Relaxed structures from a DFT study of Si(nPr)(OMe)3 adsorbed on bare Mo(110)

They can include metastable forms and reference structures, such as a clean host or a free molecule. Learned potentials proposed many of the starting structures, and made any amorphous part.

A slab (C6H16Mo88O3Si), relaxed in rev-vdW-DF2 with the first 44 atoms held:
114
Lattice="12.98 0 0 -6.1082 11.8777 0 0 0 31.0403" pbc="T T F"
Mo 6.49 0 5.006
Mo 9.162 0.54 5.006
Mo 11.834 1.079 5.006
Mo 1.527 1.62 5.006
Mo 4.199 2.16 5.006
Mo 6.872 2.7 5.006
Mo 9.544 3.239 5.006
Mo -0.763 3.779 5.006
Mo 1.909 4.32 5.006
Mo 4.581 4.859 5.006
Mo 7.253 5.399 5.006
Mo -3.054 5.939 5.006
Mo -0.382 6.478 5.006
Mo 2.291 7.019 5.006
Mo 4.963 7.559 5.006
Mo 7.635 8.098 5.006
Mo -2.673 8.638 5.006
Mo 0 9.178 5.006
Mo 2.673 9.719 5.006
Mo 5.345 10.258 5.006
Mo -4.963 10.798 5.006
Mo -2.291 11.338 5.006
Mo 0 0 7.232
Mo 2.672 0.54 7.232
Mo 5.345 1.079 7.232
Mo 8.017 1.62 7.232
Mo 10.69 2.16 7.232
Mo 0.381 2.7 7.232
Mo 3.054 3.239 7.232
Mo 5.726 3.779 7.232
Mo 8.399 4.32 7.232
Mo -1.909 4.859 7.232
Mo 0.764 5.399 7.232
Mo 3.435 5.939 7.232
Mo 6.108 6.478 7.232
Mo 8.78 7.019 7.232
Mo -1.527 7.559 7.232
Mo 1.145 8.098 7.232
Mo 3.818 8.638 7.232
Mo 6.49 9.178 7.232
Mo -3.818 9.719 7.232
Mo -1.146 10.258 7.232
Mo 1.527 10.798 7.232
Mo 4.199 11.338 7.232
Mo 9.157 0.542 9.475
Mo 11.832 1.084 9.472
Mo 1.528 1.616 9.468
Mo 4.207 2.167 9.469
Mo 6.879 2.712 9.482
Mo 9.544 3.244 9.467
Mo -0.76 3.781 9.47
Mo 1.91 4.317 9.468
Mo 4.59 4.868 9.481
Mo 7.244 5.387 9.489
Mo 9.917 5.929 9.474
Mo -0.382 6.482 9.466
Mo 2.294 7.014 9.474
Mo 4.966 7.558 9.465
Mo 7.627 8.089 9.473
Mo -2.672 8.642 9.462
Mo -0.001 9.178 9.472
Mo 2.677 9.717 9.474
Mo 5.346 10.262 9.471
Mo -4.96 10.799 9.465
Mo -2.294 11.336 9.466
Mo 0.379 11.874 9.467
Mo 0.001 0.003 11.621
Mo 2.664 0.539 11.605
Mo 5.343 1.054 11.588
Mo 8.041 1.6 11.579
Mo 10.704 2.148 11.609
Mo 0.378 2.697 11.609
Mo 3.029 3.241 11.594
Mo -1.887 4.861 11.587
Mo 0.762 5.401 11.617
Mo 3.415 5.953 11.589
Mo 8.806 7.043 11.562
Mo -1.521 7.562 11.618
Mo 1.144 8.101 11.612
Mo 3.804 8.652 11.606
Mo 6.489 9.198 11.581
Mo -3.813 9.724 11.617
Mo -1.147 10.25 11.608
Mo 1.527 10.793 11.619
Mo 4.2 11.337 11.61
Mo 5.712 3.763 11.665
Mo 8.41 4.322 11.7
Mo 6.105 6.484 11.688
O 5.727 3.755 14.013
O 8.307 4.478 14.044
O 6.29 6.396 13.992
H 4.818 1.92 14.241
H 6.845 8.37 14.304
H 10.262 3.952 14.419
H 6.603 1.896 14.476
Si 6.785 4.917 14.576
C 5.676 2.458 14.674
H 9.89 5.683 14.707
H 5.135 7.968 14.705
C 9.52 4.653 14.826
C 6.177 7.624 14.764
H 5.52 2.591 15.754
H 6.475 7.453 15.807
H 9.324 4.422 15.883
C 6.727 4.933 16.442
H 4.634 4.359 16.641
H 4.895 6.089 16.692
H 7.148 3.977 16.804
H 7.409 5.709 16.834
C 5.317 5.13 17.032
C 5.318 5.088 18.559
H 5.697 4.122 18.927
H 4.305 5.229 18.963
H 5.961 5.878 18.976

A slab (C6H16Mo88O3Si), relaxed in vdW-DF2 with the first 44 atoms held:
114
Lattice="13.3105 0 0 -6.2638 12.1802 0 0 0 31.8308" pbc="T T F"
Mo 6.656 0 5.134
Mo 9.395 0.553 5.134
Mo 12.136 1.107 5.134
Mo 1.566 1.661 5.134
Mo 4.306 2.215 5.134
Mo 7.047 2.768 5.134
Mo 9.787 3.322 5.134
Mo -0.782 3.875 5.134
Mo 1.957 4.43 5.134
Mo 4.698 4.983 5.134
Mo 7.438 5.536 5.134
Mo -3.132 6.09 5.134
Mo -0.391 6.643 5.134
Mo 2.349 7.198 5.134
Mo 5.09 7.751 5.134
Mo 7.829 8.305 5.134
Mo -2.741 8.858 5.134
Mo 0 9.412 5.134
Mo 2.74 9.966 5.134
Mo 5.481 10.52 5.134
Mo -5.09 11.073 5.134
Mo -2.349 11.626 5.134
Mo 0 0 7.417
Mo 2.74 0.553 7.417
Mo 5.481 1.107 7.417
Mo 8.222 1.661 7.417
Mo 10.962 2.215 7.417
Mo 0.391 2.768 7.417
Mo 3.132 3.322 7.417
Mo 5.872 3.875 7.417
Mo 8.613 4.43 7.417
Mo -1.957 4.983 7.417
Mo 0.783 5.536 7.417
Mo 3.523 6.09 7.417
Mo 6.264 6.643 7.417
Mo 9.004 7.198 7.417
Mo -1.566 7.751 7.417
Mo 1.175 8.305 7.417
Mo 3.915 8.858 7.417
Mo 6.656 9.412 7.417
Mo -3.915 9.966 7.417
Mo -1.175 10.52 7.417
Mo 1.566 11.073 7.417
Mo 4.306 11.626 7.417
Mo 9.389 0.557 9.72
Mo 12.132 1.112 9.717
Mo 1.567 1.657 9.712
Mo 4.312 2.222 9.711
Mo 7.052 2.781 9.729
Mo 9.783 3.328 9.717
Mo -0.78 3.877 9.715
Mo 1.958 4.426 9.713
Mo 4.708 4.989 9.73
Mo 7.429 5.526 9.742
Mo 10.171 6.083 9.717
Mo -0.391 6.647 9.711
Mo 2.353 7.192 9.719
Mo 5.095 7.748 9.714
Mo 7.823 8.296 9.716
Mo -2.739 8.863 9.706
Mo -0.001 9.411 9.716
Mo 2.746 9.963 9.719
Mo 5.481 10.523 9.715
Mo -5.086 11.075 9.709
Mo -2.353 11.623 9.708
Mo 0.389 12.176 9.71
Mo 0.001 0.003 11.917
Mo 2.733 0.553 11.902
Mo 5.478 1.078 11.878
Mo 8.244 1.637 11.879
Mo 10.976 2.202 11.907
Mo 0.388 2.766 11.907
Mo 3.105 3.322 11.891
Mo -1.935 4.983 11.882
Mo 0.782 5.539 11.913
Mo 3.499 6.105 11.886
Mo 9.032 7.225 11.862
Mo -1.559 7.753 11.913
Mo 1.173 8.308 11.91
Mo 3.899 8.873 11.903
Mo 6.653 9.435 11.877
Mo -3.912 9.972 11.912
Mo -1.176 10.51 11.906
Mo 1.567 11.068 11.915
Mo 4.308 11.625 11.908
Mo 5.847 3.85 11.958
Mo 8.629 4.431 11.981
Mo 6.265 6.654 11.978
O 5.907 3.893 14.49
O 6.472 6.514 14.455
O 8.47 4.62 14.554
H 4.946 2.072 14.714
H 6.743 8.557 14.734
H 10.486 4.272 14.859
H 6.712 1.994 14.963
Si 6.947 5.049 15.111
C 5.806 2.573 15.153
H 9.979 5.943 15.212
C 6.211 7.746 15.23
H 5.139 7.937 15.217
C 9.71 4.889 15.307
H 5.648 2.705 16.224
H 6.575 7.639 16.251
H 9.575 4.615 16.354
C 6.887 5.075 16.992
H 4.799 4.478 17.241
H 5.04 6.204 17.299
H 7.325 4.135 17.351
H 7.553 5.863 17.367
C 5.474 5.253 17.617
C 5.505 5.198 19.157
H 5.898 4.24 19.506
H 4.504 5.325 19.575
H 6.143 5.988 19.563

A slab (C6H16Mo88O3Si), relaxed in rev-vdW-DF2 with the first 44 atoms held:
114
Lattice="12.98 0 0 -6.1082 11.8777 0 0 0 31.0403" pbc="T T F"
Mo 6.49 0 5.006
Mo 9.162 0.54 5.006
Mo 11.834 1.079 5.006
Mo 1.527 1.62 5.006
Mo 4.199 2.16 5.006
Mo 6.872 2.7 5.006
Mo 9.544 3.239 5.006
Mo -0.763 3.779 5.006
Mo 1.909 4.32 5.006
Mo 4.581 4.859 5.006
Mo 7.253 5.399 5.006
Mo -3.054 5.939 5.006
Mo -0.382 6.478 5.006
Mo 2.291 7.019 5.006
Mo 4.963 7.559 5.006
Mo 7.635 8.098 5.006
Mo -2.673 8.638 5.006
Mo 0 9.178 5.006
Mo 2.673 9.719 5.006
Mo 5.345 10.258 5.006
Mo -4.963 10.798 5.006
Mo -2.291 11.338 5.006
Mo 0 0 7.232
Mo 2.672 0.54 7.232
Mo 5.345 1.079 7.232
Mo 8.017 1.62 7.232
Mo 10.69 2.16 7.232
Mo 0.381 2.7 7.232
Mo 3.054 3.239 7.232
Mo 5.726 3.779 7.232
Mo 8.399 4.32 7.232
Mo -1.909 4.859 7.232
Mo 0.764 5.399 7.232
Mo 3.435 5.939 7.232
Mo 6.108 6.478 7.232
Mo 8.78 7.019 7.232
Mo -1.527 7.559 7.232
Mo 1.145 8.098 7.232
Mo 3.818 8.638 7.232
Mo 6.49 9.178 7.232
Mo -3.818 9.719 7.232
Mo -1.146 10.258 7.232
Mo 1.527 10.798 7.232
Mo 4.199 11.338 7.232
Mo -4.955 10.806 9.438
Mo 6.49 -0.001 9.472
Mo 9.167 0.546 9.476
Mo 11.84 1.084 9.466
Mo 1.535 1.625 9.466
Mo 4.197 2.165 9.478
Mo 6.878 2.695 9.46
Mo 9.541 3.245 9.469
Mo -0.768 3.775 9.466
Mo 1.91 4.316 9.467
Mo 4.592 4.856 9.493
Mo 7.245 5.388 9.477
Mo 9.913 5.94 9.473
Mo -0.389 6.473 9.47
Mo 2.293 7.029 9.468
Mo 4.957 7.564 9.497
Mo 7.619 8.086 9.489
Mo -2.674 8.636 9.464
Mo 0.007 9.169 9.475
Mo 2.669 9.727 9.46
Mo 5.342 10.257 9.481
Mo -2.291 11.325 9.455
Mo 0 0.006 11.611
Mo 2.675 0.5 11.595
Mo 5.367 1.011 11.565
Mo 8.028 1.621 11.594
Mo 10.694 2.182 11.617
Mo 0.401 2.699 11.613
Mo 5.735 3.78 11.641
Mo 8.367 4.337 11.616
Mo -1.924 4.847 11.607
Mo 0.701 5.376 11.593
Mo 3.325 5.935 11.606
Mo 8.789 7.008 11.599
Mo -1.528 7.562 11.616
Mo 1.164 8.127 11.585
Mo 6.56 9.255 11.598
Mo -3.816 9.711 11.61
Mo -1.14 10.232 11.607
Mo 1.554 10.79 11.614
Mo 4.198 11.365 11.599
Mo 3.058 3.164 11.668
Mo 3.833 8.65 11.68
Mo 6.031 6.458 11.805
O 5.544 8.241 13.113
H 2.338 5.759 13.515
O 4.535 3.519 13.554
Si 4.867 5.285 13.809
H 4.68 1.538 14.149
C 3.09 5.76 14.376
H 3.09 7.919 14.502
C 5.865 8.577 14.483
C 4.798 2.541 14.595
H 6.951 8.467 14.627
H 0.701 7.183 14.663
H 5.561 9.619 14.666
H 2.722 4.881 14.944
H 5.819 2.676 14.975
C 2.822 7.058 15.142
O 5.83 5.319 15.166
H 5.335 7.897 15.159
H 4.054 2.665 15.397
C 1.356 7.191 15.552
H 3.466 7.118 16.036
H 1.173 8.131 16.092
H 1.046 6.354 16.198
C 5.465 5.196 16.537
H 4.4 4.945 16.675
H 6.074 4.404 16.998
H 5.673 6.143 17.06

A slab (C6H16Mo88O3Si), relaxed in vdW-DF2 with the first 44 atoms held:
114
Lattice="13.3105 0 0 -6.2638 12.1802 0 0 0 31.8308" pbc="T T F"
Mo 6.656 0 5.134
Mo 9.395 0.553 5.134
Mo 12.136 1.107 5.134
Mo 1.566 1.661 5.134
Mo 4.306 2.215 5.134
Mo 7.047 2.768 5.134
Mo 9.787 3.322 5.134
Mo -0.782 3.875 5.134
Mo 1.957 4.43 5.134
Mo 4.698 4.983 5.134
Mo 7.438 5.536 5.134
Mo -3.132 6.09 5.134
Mo -0.391 6.643 5.134
Mo 2.349 7.198 5.134
Mo 5.09 7.751 5.134
Mo 7.829 8.305 5.134
Mo -2.741 8.858 5.134
Mo 0 9.412 5.134
Mo 2.74 9.966 5.134
Mo 5.481 10.52 5.134
Mo -5.09 11.073 5.134
Mo -2.349 11.626 5.134
Mo 0 0 7.417
Mo 2.74 0.553 7.417
Mo 5.481 1.107 7.417
Mo 8.222 1.661 7.417
Mo 10.962 2.215 7.417
Mo 0.391 2.768 7.417
Mo 3.132 3.322 7.417
Mo 5.872 3.875 7.417
Mo 8.613 4.43 7.417
Mo -1.957 4.983 7.417
Mo 0.783 5.536 7.417
Mo 3.523 6.09 7.417
Mo 6.264 6.643 7.417
Mo 9.004 7.198 7.417
Mo -1.566 7.751 7.417
Mo 1.175 8.305 7.417
Mo 3.915 8.858 7.417
Mo 6.656 9.412 7.417
Mo -3.915 9.966 7.417
Mo -1.175 10.52 7.417
Mo 1.566 11.073 7.417
Mo 4.306 11.626 7.417
Mo 9.395 0.556 9.72
Mo 12.142 1.114 9.707
Mo 1.569 1.656 9.701
Mo 4.319 2.223 9.72
Mo 7.046 2.765 9.714
Mo 9.783 3.33 9.713
Mo -0.785 3.875 9.713
Mo 1.956 4.422 9.7
Mo 4.717 4.992 9.734
Mo 7.419 5.521 9.736
Mo 10.169 6.095 9.716
Mo -0.396 6.643 9.718
Mo 2.354 7.196 9.718
Mo 5.09 7.766 9.732
Mo 7.809 8.287 9.743
Mo -2.744 8.859 9.71
Mo 0.002 9.403 9.72
Mo 2.732 9.967 9.704
Mo 5.478 10.519 9.725
Mo -5.078 11.082 9.681
Mo -2.35 11.618 9.703
Mo 0.391 12.177 9.715
Mo -0.005 0.007 11.905
Mo 2.735 0.524 11.896
Mo 5.482 1.048 11.872
Mo 8.24 1.641 11.884
Mo 10.968 2.238 11.91
Mo 0.386 2.768 11.905
Mo 3.095 3.291 11.878
Mo 8.607 4.449 11.894
Mo -1.956 4.98 11.906
Mo 0.757 5.525 11.907
Mo 3.456 6.025 11.886
Mo 9.019 7.178 11.897
Mo -1.567 7.747 11.913
Mo 1.218 8.308 11.904
Mo 6.748 9.505 11.897
Mo -3.918 9.967 11.904
Mo -1.155 10.497 11.903
Mo 1.585 11.063 11.905
Mo 4.301 11.659 11.883
Mo 5.914 3.846 12.017
Mo 3.9 8.841 11.96
Mo 6.129 6.606 12.151
O 5.621 8.543 13.433
O 5.654 3.728 14.243
Si 5.446 5.467 14.473
C 5.785 8.958 14.835
H 6.017 1.789 14.883
H 3.111 4.804 14.859
H 5.696 10.045 14.884
H 2.965 7.379 14.987
C 6.187 2.805 15.24
H 6.766 8.636 15.181
H 7.258 2.977 15.369
H 5.003 8.495 15.432
C 3.788 5.419 15.467
O 6.679 5.941 15.522
H 1.017 5.957 15.662
C 3.051 6.72 15.86
H 5.66 2.953 16.185
H 3.984 4.827 16.374
C 1.637 6.455 16.414
H 3.633 7.27 16.609
H 1.139 7.388 16.692
C 6.66 5.977 16.969
H 1.675 5.811 17.297
H 5.775 6.496 17.347
H 7.552 6.513 17.294
H 6.684 4.966 17.388
